Relaxed point defects in Ga4AsSb3 (C2)

Each is one defect in a periodic cell, named by the atoms that it adds and removes. Nearby atoms may have rearranged, and its site needn't be the most stable one. Unless it was free, the lattice is the bulk crystal's, which may come from another functional.

One As vacancy (As5Ga24Sb18, charge -3), relaxed in r2SCAN+rVV10:
47
Lattice="6.6941 8.9826 0.0014 6.6941 -8.9826 0.0014 5.3542 0 -10.7105" pbc="T T T"
Ga 12.064 2.872 -10.703
Ga 12.034 8.958 -10.691
Ga 12.173 -3.681 -10.371
Sb 10.179 -1.622 -10.057
Sb 10.063 4.488 -10.054
Sb 16.822 1.656 -9.909
Ga 7.941 -2.867 -9.347
Ga 14.681 0.07 -9.324
Ga 7.571 3.707 -9.214
As 6.008 -1.44 -8.751
As 12.703 1.476 -8.74
Ga 11.196 -5.267 -8.198
Ga 10.782 0.024 -8.058
Ga 10.802 6.095 -8.101
Sb 8.666 1.625 -7.539
Sb 8.681 -4.501 -7.421
Sb 15.258 -1.656 -7.384
Ga 13.243 -3.722 -7.155
Ga 6.674 0.02 -6.842
Ga 13.34 2.908 -6.819
Sb 4.679 1.636 -6.175
Sb 11.546 -1.667 -6.125
Sb 11.366 4.489 -6.037
Ga 9.373 -2.982 -5.385
Ga 9.405 8.96 -5.443
Ga 9.346 2.901 -5.342
Sb 7.318 -1.469 -4.712
Sb 14.049 1.464 -4.697
Sb 7.321 4.454 -4.667
Ga 12.11 -0.184 -3.963
Ga 5.372 -3.083 -3.906
Ga 5.371 2.841 -3.901
Sb 10.052 -4.486 -3.311
Sb 3.354 -1.442 -3.298
Sb 10.062 1.385 -3.302
Ga 7.925 -5.935 -2.637
Ga 7.912 -0.013 -2.582
Ga 7.934 6.069 -2.649
As 6.035 -4.492 -1.997
As 12.743 -1.468 -1.948
As 6.024 1.469 -1.933
Ga 10.851 3.024 -1.375
Ga 10.803 -2.873 -1.332
Ga 4.072 0.112 -1.234
Sb 8.712 4.491 -0.678
Sb 8.593 -1.601 -0.559
Sb 1.984 1.656 -0.509

One As vacancy (As5Ga24Sb18, charge +1), loosely relaxed in r2SCAN+rVV10:
47
Lattice="6.6941 8.9826 0.0014 6.6941 -8.9826 0.0014 5.3542 0 -10.7105" pbc="T T T"
Ga 12.22 -3.276 -10.664
Ga 11.98 2.876 -10.668
Ga 12.077 8.863 -10.702
Sb 10.162 -1.582 -10.046
Sb 16.849 1.554 -9.986
Sb 9.878 4.449 -9.983
Ga 7.977 -2.915 -9.364
Ga 14.657 0.109 -9.32
Ga 7.299 3.56 -9.246
As 6.022 -1.532 -8.761
As 12.699 1.499 -8.732
Ga 11.173 -5.736 -8.087
Ga 10.759 0.105 -8.078
Ga 10.792 6.051 -8.09
Sb 8.575 1.623 -7.532
Sb 8.817 -4.518 -7.441
Sb 15.311 -1.597 -7.404
Ga 13.267 -3.38 -6.992
Ga 6.686 -0.085 -6.861
Ga 13.404 2.904 -6.818
Sb 11.457 -1.566 -6.108
Sb 4.743 1.486 -6.056
Sb 11.418 4.485 -6.038
Ga 9.384 -2.996 -5.375
Ga 16.045 -0.022 -5.384
Ga 9.361 2.942 -5.378
Sb 7.345 -1.491 -4.696
Sb 14.032 1.474 -4.673
Sb 7.338 4.47 -4.675
Ga 5.381 -3.054 -3.899
Ga 12.116 -0.153 -3.918
Ga 5.384 2.885 -3.887
Sb 10.059 -4.489 -3.309
Sb 3.363 -1.458 -3.281
Sb 10.062 1.412 -3.32
Ga 7.894 0.068 -2.655
Ga 7.957 -5.929 -2.631
Ga 7.963 6.085 -2.626
As 6.056 -4.511 -1.975
As 12.751 -1.506 -1.962
As 6.036 1.494 -1.937
Ga 10.823 3.047 -1.363
Ga 10.845 -2.922 -1.326
Ga 4.114 0.134 -1.274
Sb 8.729 -1.49 -0.652
Sb 8.663 4.461 -0.656
Sb 1.967 1.588 -0.55

One As vacancy (As5Ga24Sb18, charge -1), loosely relaxed in r2SCAN+rVV10:
47
Lattice="6.6941 8.9826 0.0014 6.6941 -8.9826 0.0014 5.3542 0 -10.7105" pbc="T T T"
Ga 12.027 8.942 -10.692
Ga 11.882 -3.549 -10.348
Sb 10.063 -1.539 -10.067
Sb 16.733 1.547 -9.98
Sb 10.056 4.481 -10.008
Ga 7.905 -2.884 -9.353
Ga 14.609 0.015 -9.344
Ga 7.7 3.553 -9.016
As 6.006 -1.452 -8.75
As 12.707 1.483 -8.746
Ga 11.074 -5.378 -8.445
Ga 10.844 -0.001 -8.054
Ga 10.832 6.086 -8.063
Sb 8.734 1.528 -7.458
Sb 8.7 -4.505 -7.442
Sb 15.356 -1.574 -7.36
Ga 13.502 -3.604 -7.198
Ga 6.676 0.001 -6.845
Ga 13.356 2.903 -6.813
Sb 4.756 1.731 -6.268
Sb 11.61 -1.743 -6.183
Sb 11.382 4.47 -5.996
Ga 9.454 -8.87 -5.448
Ga 9.402 -2.984 -5.41
Ga 9.376 2.881 -5.301
Sb 7.326 -1.486 -4.703
Sb 14.046 1.488 -4.66
Sb 7.375 4.472 -4.697
Ga 12.146 -0.222 -3.985
Ga 5.364 -3.048 -3.868
Ga 5.39 2.908 -3.949
Sb 10.052 -4.473 -3.314
Sb 3.363 -1.368 -3.308
Sb 10.051 1.288 -3.297
Ga 7.956 6.117 -2.662
Ga 7.922 -5.885 -2.596
Ga 7.867 -0.055 -2.553
As 6.023 1.492 -1.969
As 5.993 -4.509 -1.933
As 12.732 -1.49 -1.947
Ga 10.806 2.98 -1.406
Ga 10.784 -2.901 -1.302
Ga 4.04 0.217 -1.257
Sb 8.711 4.486 -0.704
Sb 8.517 -1.714 -0.514
Sb 1.932 1.719 -0.449
Ga 6.705 2.879 -0.005

One As vacancy (As5Ga24Sb18, charge -2, atomic moments summing to 0.6 μB), loosely relaxed in r2SCAN+rVV10:
47
Lattice="6.6941 8.9826 0.0014 6.6941 -8.9826 0.0014 5.3542 0 -10.7105" pbc="T T T"
Ga 12.027 8.951 -10.687
Ga 12.069 -3.605 -10.368
Sb 10.135 -1.596 -10.058
Sb 10.067 4.476 -10.039
Sb 16.797 1.629 -9.923
Ga 7.925 -2.879 -9.345
Ga 14.66 0.058 -9.327
Ga 7.624 3.644 -9.144
As 6.005 -1.451 -8.749
As 12.705 1.48 -8.741
Ga 11.196 -5.267 -8.282
Ga 10.804 0.02 -8.058
Ga 10.807 6.089 -8.087
Sb 8.688 1.588 -7.51
Sb 8.695 -4.512 -7.431
Sb 15.278 -1.642 -7.376
Ga 13.311 -3.684 -7.187
Ga 6.671 0.011 -6.845
Ga 13.347 2.91 -6.815
Sb 4.7 1.659 -6.211
Sb 11.561 -1.69 -6.146
Sb 11.372 4.483 -6.019
Ga 9.415 -8.966 -5.446
Ga 9.38 -2.985 -5.398
Ga 9.356 2.901 -5.326
Sb 7.327 -1.473 -4.706
Sb 14.047 1.471 -4.683
Sb 7.332 4.459 -4.686
Ga 12.119 -0.19 -3.969
Ga 5.375 -3.064 -3.89
Ga 5.374 2.86 -3.925
Sb 10.051 -4.487 -3.315
Sb 3.356 -1.42 -3.3
Sb 10.056 1.352 -3.296
Ga 7.936 6.091 -2.656
Ga 7.931 -5.922 -2.617
Ga 7.894 -0.023 -2.575
As 6.03 -4.502 -1.97
As 12.731 -1.476 -1.95
As 6.024 1.475 -1.948
Ga 10.837 3.016 -1.38
Ga 10.796 -2.889 -1.32
Ga 4.065 0.146 -1.243
Sb 8.712 4.489 -0.693
Sb 8.574 -1.639 -0.544
Sb 1.969 1.666 -0.486
Ga 6.713 2.873 0.001

One As vacancy (As5Ga24Sb18, charge -4, atomic moments summing to 0.6 μB), relaxed in r2SCAN+rVV10:
47
Lattice="6.6941 8.9826 0.0014 6.6941 -8.9826 0.0014 5.3542 0 -10.7105" pbc="T T T"
Ga 12.041 2.881 -10.68
Ga 12.185 -3.618 -10.298
Sb 10.167 -1.592 -10.051
Sb 10 4.456 -10.026
Sb 16.805 1.61 -9.923
Ga 14.683 0.056 -9.356
Ga 7.95 -2.866 -9.321
Ga 7.444 3.623 -9.193
As 6.006 -1.442 -8.75
As 12.707 1.462 -8.741
Ga 11.313 -5.353 -8.254
Ga 10.794 6.094 -8.109
Ga 10.773 0.033 -8.033
Sb 8.665 1.601 -7.535
Sb 8.749 -4.538 -7.443
Sb 15.282 -1.613 -7.375
Ga 13.21 -3.607 -7.252
Ga 6.67 0.004 -6.821
Ga 13.368 2.911 -6.836
Sb 11.533 -1.624 -6.088
Sb 4.684 1.624 -6.149
Sb 11.386 4.484 -6.052
Ga 9.386 -2.999 -5.394
Ga 2.731 -0.023 -5.424
Ga 9.331 2.938 -5.367
Sb 7.327 -1.489 -4.701
Sb 14.05 1.468 -4.699
Sb 7.302 4.5 -4.72
Ga 5.384 -3.114 -3.898
Ga 12.085 -0.148 -3.94
Ga 5.399 2.854 -3.903
Sb 10.056 -4.495 -3.308
Sb 3.362 -1.476 -3.298
Sb 10.053 1.453 -3.303
Ga 7.931 6.04 -2.657
Ga 7.913 -5.934 -2.637
Ga 7.931 0.017 -2.592
As 6.045 -4.476 -1.954
As 12.739 -1.488 -1.953
As 6.029 1.477 -1.928
Ga 10.799 -2.892 -1.318
Ga 4.073 0.095 -1.257
Ga 10.845 3.05 -1.348
Sb 8.696 4.497 -0.65
Sb 8.588 -1.595 -0.59
Sb 1.992 1.628 -0.539
Ga 6.684 8.939 -0.006

One Sb vacancy (As6Ga24Sb17, charge -3), relaxed in r2SCAN+rVV10:
47
Lattice="6.6941 8.9826 0.0014 6.6941 -8.9826 0.0014 5.3542 0 -10.7105" pbc="T T T"
Ga 11.992 -3.064 -10.627
Ga 12.027 2.848 -10.635
Sb 16.728 1.492 -10.124
Sb 9.949 4.363 -9.954
Sb 10.044 -1.336 -9.876
Ga 7.921 -2.853 -9.399
Ga 14.572 0.116 -9.324
As 12.715 -4.525 -8.737
As 6.008 -1.461 -8.736
As 12.587 1.444 -8.651
Ga 7.978 2.785 -8.619
Ga 10.795 -5.91 -8.068
Ga 10.849 6.045 -8.107
Ga 10.283 0.454 -7.686
Sb 8.685 -4.463 -7.409
Sb 15.371 -1.528 -7.398
Ga 7.246 0.274 -7.181
Ga 13.299 -3.118 -6.78
Ga 13.362 2.93 -6.815
Ga 9.347 2.609 -6.247
Sb 4.854 1.414 -6.12
Sb 11.377 -1.477 -6.049
Sb 11.356 4.454 -6.048
Ga 2.732 0.011 -5.372
Ga 9.348 -2.972 -5.31
Sb 7.305 -1.388 -4.829
Sb 7.502 4.317 -4.809
Sb 14.051 1.499 -4.612
Ga 5.433 2.891 -3.972
Ga 5.415 -3.048 -3.94
Ga 12.047 -0.114 -3.895
Sb 9.985 1.547 -3.612
Sb 10.066 -4.527 -3.297
Sb 3.354 -1.498 -3.277
Ga 7.953 0.079 -2.712
Ga 7.932 5.975 -2.715
Ga 7.962 -5.919 -2.497
As 6.025 -4.447 -1.954
As 12.732 -1.565 -1.981
As 6.051 1.506 -1.968
Ga 10.772 3.061 -1.502
Ga 10.797 -2.966 -1.29
Ga 4.103 0.125 -1.289
Sb 8.669 -1.483 -0.666
Sb 8.673 4.457 -0.67
Sb 2.035 1.543 -0.399
Ga 6.716 8.816 -0.02

One Sb vacancy (As6Ga24Sb17, charge +1), loosely relaxed in r2SCAN+rVV10:
47
Lattice="6.6941 8.9826 0.0014 6.6941 -8.9826 0.0014 5.3542 0 -10.7105" pbc="T T T"
Ga 12.033 -3.173 -10.687
Sb 10.062 -1.525 -10.054
Sb 16.769 1.462 -10.029
Sb 10.033 4.481 -10.041
Ga 7.937 -2.888 -9.341
Ga 14.633 0.069 -9.298
Ga 7.93 3.06 -9.336
As 12.671 1.493 -8.764
As 12.739 -4.496 -8.67
As 5.946 -1.524 -8.75
Ga 10.75 0.078 -8.073
Ga 10.885 -6.027 -7.99
Ga 10.76 6.058 -8.034
Sb 8.715 -4.572 -7.398
Sb 8.537 1.439 -7.348
Sb 15.538 -1.315 -7.227
Ga 13.441 -3.021 -6.758
Ga 6.296 -0.007 -6.773
Ga 13.36 2.846 -6.797
Sb 11.403 -1.489 -6.042
Sb 11.393 4.435 -6.019
Ga 9.313 -2.961 -5.393
Ga 3.603 0.57 -5.432
Ga 9.327 2.944 -5.334
Sb 14.299 1.42 -4.774
Sb 7.227 -1.454 -4.675
Sb 7.19 4.34 -4.703
Ga 5.113 2.673 -4.054
Ga 5.345 -3.109 -3.878
Ga 12.2 -0.086 -3.945
Sb 3.372 -1.419 -3.45
Sb 9.986 -4.491 -3.332
Sb 10.107 1.457 -3.286
Ga 7.913 6.066 -2.764
Ga 7.891 -5.945 -2.687
Ga 7.92 0.071 -2.613
As 6.028 -4.514 -1.954
As 12.74 -1.516 -1.996
As 5.987 1.495 -2.005
Ga 4.097 0.044 -1.372
Ga 10.835 -2.912 -1.346
Ga 10.788 3.112 -1.332
Sb 1.986 1.492 -0.675
Sb 8.673 4.541 -0.699
Sb 8.684 -1.55 -0.628
Ga 6.687 2.904 -0.026
Ga 6.708 8.83 -0.027

One Sb vacancy (As6Ga24Sb17, charge -1), loosely relaxed in r2SCAN+rVV10:
47
Lattice="6.6941 8.9826 0.0014 6.6941 -8.9826 0.0014 5.3542 0 -10.7105" pbc="T T T"
Ga 12.002 -3.025 -10.604
Ga 12.01 2.871 -10.639
Sb 16.755 1.499 -10.131
Sb 9.882 4.269 -9.855
Sb 10.027 -1.273 -9.833
Ga 7.911 -2.804 -9.372
Ga 14.611 0.111 -9.365
Ga 7.784 2.546 -8.851
As 12.716 -4.579 -8.738
As 5.994 -1.41 -8.744
As 12.692 1.503 -8.684
Ga 10.744 -5.886 -8.087
Ga 10.811 6.033 -8.062
Ga 10.579 0.514 -7.693
Sb 8.68 -4.414 -7.407
Sb 15.366 -1.512 -7.41
Ga 6.892 0.458 -7.18
Ga 13.371 -3.179 -6.807
Ga 13.405 2.938 -6.8
Sb 4.677 1.505 -6.066
Sb 11.458 -1.479 -6.037
Ga 9.557 2.397 -5.969
Sb 11.386 4.432 -6.03
Ga 9.378 -2.907 -5.347
Ga 9.354 8.964 -5.34
Sb 7.362 -1.256 -4.921
Sb 7.56 4.199 -4.87
Sb 14.008 1.492 -4.608
Ga 5.438 -2.967 -3.997
Ga 5.42 2.924 -3.954
Ga 12.084 -0.19 -3.828
Sb 10.073 1.484 -3.428
Sb 10.056 -4.481 -3.318
Sb 3.357 -1.509 -3.28
Ga 7.926 0.113 -2.71
Ga 7.981 5.897 -2.744
Ga 7.926 -5.854 -2.576
As 6.034 -4.356 -1.97
As 12.733 -1.704 -1.962
As 6.036 1.53 -1.964
Ga 10.814 3.136 -1.447
Ga 4.117 0.119 -1.306
Ga 10.747 -3.036 -1.242
Sb 8.66 -1.484 -0.683
Sb 1.968 1.488 -0.596
Sb 8.671 4.48 -0.643
Ga 6.689 8.776 -0.082

One Sb vacancy (As6Ga24Sb17, charge +2, atomic moments summing to 0.4 μB), relaxed in r2SCAN+rVV10:
47
Lattice="6.6941 8.9826 0.0014 6.6941 -8.9826 0.0014 5.3542 0 -10.7105" pbc="T T T"
Sb 10.058 4.491 -10.06
Sb 10.075 -1.494 -10.041
Sb 16.774 1.45 -10.024
Ga 7.957 -2.9 -9.372
Ga 14.609 0.085 -9.362
Ga 7.94 3.088 -9.375
As 5.97 -1.541 -8.788
As 12.689 1.497 -8.765
As 12.746 -4.461 -8.734
Ga 10.814 -5.836 -8.176
Ga 10.803 0.073 -8.066
Ga 10.795 6.028 -8.06
Sb 8.688 -4.521 -7.39
Sb 15.436 -1.454 -7.402
Sb 8.661 1.522 -7.393
Ga 6.771 -0.228 -6.893
Ga 13.37 -3.044 -6.802
Ga 13.35 2.874 -6.839
Sb 11.411 -1.467 -6.023
Sb 11.413 4.462 -6.034
Ga 9.346 -2.952 -5.395
Ga 2.73 -0.013 -5.316
Ga 9.39 2.953 -5.321
Sb 14.076 1.514 -4.701
Sb 7.315 4.441 -4.729
Sb 7.266 -1.481 -4.645
Ga 5.375 -3.142 -3.889
Ga 12.121 -0.101 -3.888
Ga 5.339 2.973 -3.81
Sb 9.981 -4.46 -3.328
Sb 3.386 -1.528 -3.292
Sb 10.091 1.487 -3.266
Ga 7.909 6.04 -2.673
Ga 7.907 -5.923 -2.637
Ga 7.942 0.092 -2.64
As 12.739 -1.513 -1.973
As 6.02 1.486 -1.983
As 6.042 -4.495 -1.944
Ga 10.824 -2.903 -1.351
Ga 4.108 0.08 -1.34
Ga 10.817 3.109 -1.31
Sb 8.678 -1.508 -0.673
Sb 1.988 1.498 -0.67
Sb 8.676 4.5 -0.672
Ga 6.687 -3.117 -0.008
Ga 6.692 2.885 -0.01
Ga 6.716 8.84 -0.033

One Sb vacancy (As6Ga24Sb17, charge -2, atomic moments summing to 0.6 μB), loosely relaxed in r2SCAN+rVV10:
47
Lattice="6.6941 8.9826 0.0014 6.6941 -8.9826 0.0014 5.3542 0 -10.7105" pbc="T T T"
Ga 12 -3.049 -10.616
Ga 12.017 2.871 -10.642
Sb 16.74 1.497 -10.134
Sb 10.033 -1.311 -9.863
Sb 9.921 4.337 -9.915
Ga 7.913 -2.829 -9.376
Ga 14.602 0.108 -9.346
As 12.716 -4.549 -8.732
As 6.006 -1.43 -8.73
As 12.662 1.484 -8.675
Ga 7.908 2.68 -8.714
Ga 10.766 -5.896 -8.082
Ga 10.836 6.041 -8.082
Ga 10.508 0.456 -7.717
Sb 8.681 -4.438 -7.403
Sb 15.371 -1.52 -7.4
Ga 7.058 0.366 -7.136
Ga 13.342 -3.158 -6.781
Ga 13.375 2.944 -6.799
Ga 9.413 2.421 -6.212
Sb 4.754 1.464 -6.092
Sb 11.429 -1.486 -6.032
Sb 11.335 4.42 -6.044
Ga 2.688 0 -5.352
Ga 9.363 -2.939 -5.326
Sb 7.324 -1.339 -4.853
Sb 7.54 4.238 -4.841
Sb 14.03 1.506 -4.602
Ga 5.409 -3.026 -3.967
Ga 5.421 2.915 -3.961
Ga 12.06 -0.135 -3.858
Sb 10.013 1.526 -3.556
Sb 10.062 -4.496 -3.302
Sb 3.351 -1.502 -3.275
Ga 7.94 0.103 -2.707
Ga 7.948 5.939 -2.736
Ga 7.95 -5.881 -2.526
As 6.024 -4.408 -1.96
As 12.738 -1.617 -1.97
As 6.04 1.522 -1.965
Ga 10.783 3.093 -1.484
Ga 10.78 -2.983 -1.273
Ga 4.107 0.13 -1.295
Sb 8.664 -1.481 -0.675
Sb 8.671 4.476 -0.66
Sb 2.006 1.525 -0.477
Ga 6.707 8.804 -0.04

One Sb vacancy (As6Ga24Sb17, charge -4, atomic moments summing to 0.6 μB), relaxed in r2SCAN+rVV10:
47
Lattice="6.6941 8.9826 0.0014 6.6941 -8.9826 0.0014 5.3542 0 -10.7105" pbc="T T T"
Ga 12.038 2.86 -10.654
Ga 11.999 -3.098 -10.628
Sb 16.753 1.497 -10.071
Sb 9.968 4.383 -9.963
Sb 10.057 -1.374 -9.904
Ga 7.918 -2.859 -9.393
Ga 14.586 0.121 -9.319
As 12.748 -4.535 -8.735
As 6.034 -1.434 -8.707
As 12.6 1.45 -8.683
Ga 8.029 2.712 -8.685
Ga 10.868 6.048 -8.095
Ga 10.813 -5.889 -8.038
Ga 10.245 0.503 -7.784
Sb 8.673 -4.463 -7.399
Sb 15.376 -1.527 -7.396
Ga 7.304 0.34 -7.125
Ga 13.288 -3.107 -6.775
Ga 13.328 2.931 -6.828
Ga 9.222 2.516 -6.204
Sb 11.36 -1.436 -6.087
Sb 4.86 1.428 -6.094
Sb 11.3 4.42 -6.036
Ga 2.735 0.016 -5.378
Ga 9.352 -2.954 -5.319
Sb 7.293 -1.397 -4.807
Sb 7.476 4.352 -4.777
Sb 14.035 1.491 -4.65
Ga 5.417 -3.085 -3.949
Ga 12.032 -0.114 -3.898
Ga 5.425 2.902 -3.947
Sb 9.998 1.559 -3.543
Sb 10.062 -4.509 -3.301
Sb 3.363 -1.505 -3.299
Ga 7.963 0.07 -2.695
Ga 7.918 5.999 -2.714
Ga 7.957 -5.934 -2.556
As 6.034 -4.469 -1.953
As 12.726 -1.535 -1.969
As 6.05 1.499 -1.962
Ga 10.79 3.038 -1.451
Ga 10.804 -2.958 -1.285
Ga 4.103 0.096 -1.308
Sb 8.681 4.47 -0.677
Sb 8.666 -1.487 -0.649
Sb 2.03 1.54 -0.481
Ga 6.73 8.821 -0.008

One Ga vacancy (As6Ga23Sb18, charge -3), relaxed in r2SCAN+rVV10:
47
Lattice="6.6941 8.9826 0.0014 6.6941 -8.9826 0.0014 5.3542 0 -10.7105" pbc="T T T"
Sb 10.061 -1.49 -10.05
Sb 16.745 1.488 -10.009
Sb 10.073 4.509 -10.037
Ga 7.934 3.072 -9.377
Ga 7.918 -2.903 -9.338
Ga 14.652 -0.009 -9.266
As 12.702 -4.5 -8.748
As 5.987 -1.486 -8.725
As 12.731 1.498 -8.734
Ga 10.824 0.075 -8.053
Ga 10.872 -5.979 -7.967
Ga 10.702 6.138 -8.024
Sb 8.689 -4.525 -7.407
Sb 8.677 1.491 -7.392
Sb 15.433 -1.315 -7.123
Ga 13.459 -3.04 -6.885
Ga 6.556 -0.01 -6.784
Ga 13.373 2.832 -6.707
Sb 11.443 -1.513 -6.019
Sb 4.428 1.309 -5.961
Sb 11.436 4.515 -6.026
Ga 9.373 -3.011 -5.357
Ga 9.375 3.02 -5.357
Sb 14.321 1.307 -4.751
Sb 7.301 -1.512 -4.694
Sb 7.314 4.516 -4.685
Ga 5.379 2.835 -4.008
Ga 12.191 -0.011 -3.931
Ga 5.288 -3.039 -3.829
Sb 3.314 -1.308 -3.594
Sb 10.06 -4.525 -3.306
Sb 10.071 1.491 -3.32
Ga 7.881 -5.981 -2.745
Ga 7.924 0.074 -2.661
Ga 8.047 6.144 -2.691
As 6.046 -4.501 -1.968
As 12.759 -1.485 -1.988
As 6.018 1.499 -1.981
Ga 10.829 -2.902 -1.377
Ga 4.097 -0.005 -1.449
Ga 10.817 3.07 -1.335
Sb 8.683 -1.491 -0.665
Sb 2.002 1.487 -0.698
Sb 8.675 4.51 -0.68
Ga 6.695 -3.144 -0.003
Ga 6.698 2.849 -0.003
Ga 6.696 8.855 -0.001

One interstitial As atom (As7Ga24Sb18, charge +1), loosely relaxed in r2SCAN+rVV10:
49
Lattice="6.6941 8.9826 0.0014 6.6941 -8.9826 0.0014 5.3542 0 -10.7105" pbc="T T T"
Ga 12.038 8.838 -10.521
Sb 10.078 -1.454 -10.161
Sb 16.742 1.509 -10.012
Sb 10.048 4.353 -9.957
Ga 7.983 -2.843 -9.409
Ga 14.647 0.054 -9.38
Ga 7.908 2.934 -9.424
As 12.734 -4.58 -8.891
As 12.765 1.534 -8.846
As 6.055 -1.539 -8.663
Ga 10.82 0.179 -8.255
Ga 10.84 -5.894 -8.08
Ga 10.816 6.035 -8.084
Sb 8.786 -4.368 -7.437
Sb 15.419 -1.509 -7.445
Sb 8.701 1.448 -7.425
Ga 13.401 -3.209 -6.999
Ga 13.394 3.057 -7.034
Ga 6.756 -0.169 -6.774
Sb 11.391 -1.584 -6.405
Sb 4.907 1.544 -6.094
Sb 11.438 4.496 -6.05
Ga 2.885 0.048 -5.493
Ga 9.388 2.997 -5.424
Ga 9.414 -2.974 -5.271
Sb 14.242 1.696 -4.971
As 13.343 -0.74 -4.886
Sb 7.342 4.527 -4.719
Sb 7.341 -1.515 -4.62
Ga 5.373 -3.109 -3.899
Ga 5.437 2.906 -3.918
Sb 3.364 -1.462 -3.391
Sb 10.047 -4.571 -3.295
Sb 9.949 1.584 -3.258
Ga 11.801 -0.197 -3.208
Ga 7.856 -5.972 -2.661
Ga 7.898 6.148 -2.683
Ga 7.895 0.071 -2.61
As 6.005 -4.505 -1.981
As 6.034 1.528 -1.987
As 12.664 -1.7 -1.559
Ga 4.124 0.099 -1.459
Ga 10.788 3.116 -1.285
Ga 10.697 -3.101 -1.214
Sb 8.664 -1.517 -0.665
Sb 1.939 1.389 -0.738
Sb 8.675 4.558 -0.692
Ga 6.726 2.891 -0.062
Ga 6.684 -3.131 -0.047

One interstitial As atom (As7Ga24Sb18, charge +3), loosely relaxed in r2SCAN+rVV10:
49
Lattice="6.6941 8.9826 0.0014 6.6941 -8.9826 0.0014 5.3542 0 -10.7105" pbc="T T T"
Ga 12.085 2.811 -10.706
Sb 10.073 -1.492 -10.052
Sb 16.792 1.498 -10.055
Sb 10.072 4.454 -10.047
Ga 7.76 2.982 -9.525
Ga 7.987 -2.921 -9.364
Ga 14.664 0.081 -9.425
As 12.642 -4.505 -8.775
As 6.158 -1.392 -8.814
As 12.747 1.458 -8.776
Ga 10.772 -5.929 -8.061
Ga 10.894 0.046 -8.092
Ga 10.96 6.257 -8.09
Sb 8.683 -4.498 -7.388
Sb 15.391 -1.469 -7.422
Sb 8.737 1.469 -7.427
As 9.058 4.265 -7.406
Ga 13.392 2.837 -6.875
Ga 13.34 -3.099 -6.849
Ga 6.598 -0.054 -6.784
Sb 11.407 -1.506 -6.03
Sb 4.671 1.508 -6.026
Sb 11.522 4.528 -6.03
Ga 9.392 -3.018 -5.344
Ga 9.358 8.972 -5.327
Ga 9.433 2.874 -5.125
Sb 7.351 -1.505 -4.723
Sb 13.994 1.492 -4.697
Sb 7.347 4.464 -4.656
Ga 12.141 -0.172 -3.888
Ga 5.378 2.873 -3.896
Ga 5.378 -3.031 -3.842
Sb 10.079 -4.508 -3.291
Sb 3.342 -1.494 -3.293
Sb 10.113 1.355 -3.172
Ga 7.915 -5.879 -2.707
Ga 7.876 0.04 -2.655
Ga 7.961 6.041 -2.607
As 6.034 -4.483 -1.98
As 12.751 -1.55 -1.954
As 6.044 1.505 -1.97
Ga 10.765 -2.856 -1.374
Ga 4.157 0.074 -1.369
Ga 10.828 3.102 -1.326
Sb 1.966 1.43 -0.816
Sb 8.639 -1.512 -0.675
Sb 8.679 4.471 -0.643
Ga 6.683 8.853 -0.052
Ga 6.671 -3.134 -0.014

One interstitial As atom (As7Ga24Sb18, charge -1), loosely relaxed in r2SCAN+rVV10:
49
Lattice="6.6941 8.9826 0.0014 6.6941 -8.9826 0.0014 5.3542 0 -10.7105" pbc="T T T"
Ga 12.061 8.852 -10.682
Sb 10.02 -1.469 -10.159
Sb 16.657 1.377 -10.138
Sb 10.215 4.507 -10.116
Ga 14.546 -0.022 -9.402
Ga 8.259 2.985 -9.373
Ga 7.979 -2.898 -9.25
As 12.677 1.425 -8.766
As 11.635 -3.95 -8.719
As 6.03 -1.494 -8.746
Ga 10.381 -5.943 -8.201
Ga 10.947 -0.175 -8.059
Ga 10.843 6.052 -8.102
As 6.744 3.785 -7.739
Sb 15.493 -1.437 -7.4
Sb 8.878 1.291 -7.422
Sb 8.415 -4.533 -7.261
Ga 6.676 -0.048 -6.856
Ga 13.154 2.812 -6.779
Ga 13.808 -3.183 -6.495
Sb 4.761 1.645 -6.145
Sb 11.258 4.44 -6.055
Sb 11.59 -1.747 -6.048
Ga 2.797 0.074 -5.377
Ga 9.396 -3.044 -5.345
Ga 9.33 2.83 -5.33
Sb 7.322 -1.505 -4.733
Sb 14.02 1.421 -4.715
Sb 7.515 4.443 -4.33
Ga 5.34 -3.093 -4.01
Ga 12.11 -0.232 -3.929
Ga 5.422 2.935 -3.915
Sb 10.057 -4.516 -3.293
Sb 3.375 -1.461 -3.322
Sb 10.066 1.347 -3.321
Ga 7.916 -5.949 -2.724
Ga 7.898 0.005 -2.649
Ga 8.057 6.079 -2.399
As 5.974 -4.575 -2.171
As 6.042 1.495 -1.991
As 12.777 -1.514 -1.921
Ga 10.825 -2.909 -1.365
Ga 4.053 0.176 -1.381
Ga 10.809 2.999 -1.434
Sb 8.602 -1.616 -0.689
Sb 1.934 1.57 -0.662
Sb 8.808 4.453 -0.52
Ga 6.541 -3.22 -0.253
Ga 6.781 2.825 -0.039
